Relaxed surfaces of NaNi2Ge (P63/mmc)

Miller indices refer to the conventional cell with roughly a = 4.0 Å, c = 9.8 Å. A slab's termination, or an adsorbate's site, needn't be the most stable one. Unless it was free, the lattice is the bulk crystal's, which may come from another functional.

A (0001) slab (8 Ge, 8 Na and 16 Ni atoms), relaxed in r2SCAN:
32
Lattice="4.0264 0 0 0 6.974 0 0 0 35.203" pbc="T T F"
Na 2.013 1.145 7.709
Ni 0 2.318 9.638
Ni 2.013 5.845 9.705
Ge 2.013 3.495 9.883
Ge 0 0.019 10.022
Ni 0 4.653 10.134
Ni 2.013 1.189 10.355
Na 0 2.361 12.504
Na 2.013 5.781 12.512
Ni 2.013 1.152 14.753
Ni 0 4.639 14.771
Ge 0 6.964 15.045
Ge 2.013 3.476 15.053
Ni 0 2.313 15.339
Ni 2.013 5.803 15.342
Na 2.013 1.15 17.595
Na 0 4.637 17.608
Ni 0 2.316 19.861
Ni 2.013 5.8 19.864
Ge 0 6.963 20.15
Ge 2.013 3.477 20.158
Ni 2.013 1.152 20.432
Ni 0 4.639 20.45
Na 0 2.294 22.691
Na 2.013 5.848 22.699
Ni 0 4.676 24.848
Ni 2.013 1.166 25.069
Ge 2.013 3.506 25.181
Ge 0 0.008 25.32
Ni 0 2.358 25.498
Ni 2.013 5.805 25.565
Na 0 4.632 27.494

A (0001) slab (4 Ge, 4 Na and 8 Ni atoms), relaxed in r2SCAN with the first 8 atoms held:
16
Lattice="4.0264 0 0 -2.0132 3.487 0 0 0 32.9373" pbc="T T F"
Na 0 2.325 12.506
Ni 2.013 1.162 14.771
Ge 0 0 15.054
Ni 0 2.325 15.336
Na 2.013 1.162 17.601
Ni 0 2.325 19.867
Ge 0 0 20.149
Ni 2.013 1.162 20.432
Na 2.013 1.162 7.614
Ni 0 2.325 9.651
Ge 0 0 9.972
Ni 2.013 1.162 10.278
Na 0 2.325 22.701
Ni 2.013 1.162 25.006
Ge 0 0 25.3
Ni 0 2.325 25.471
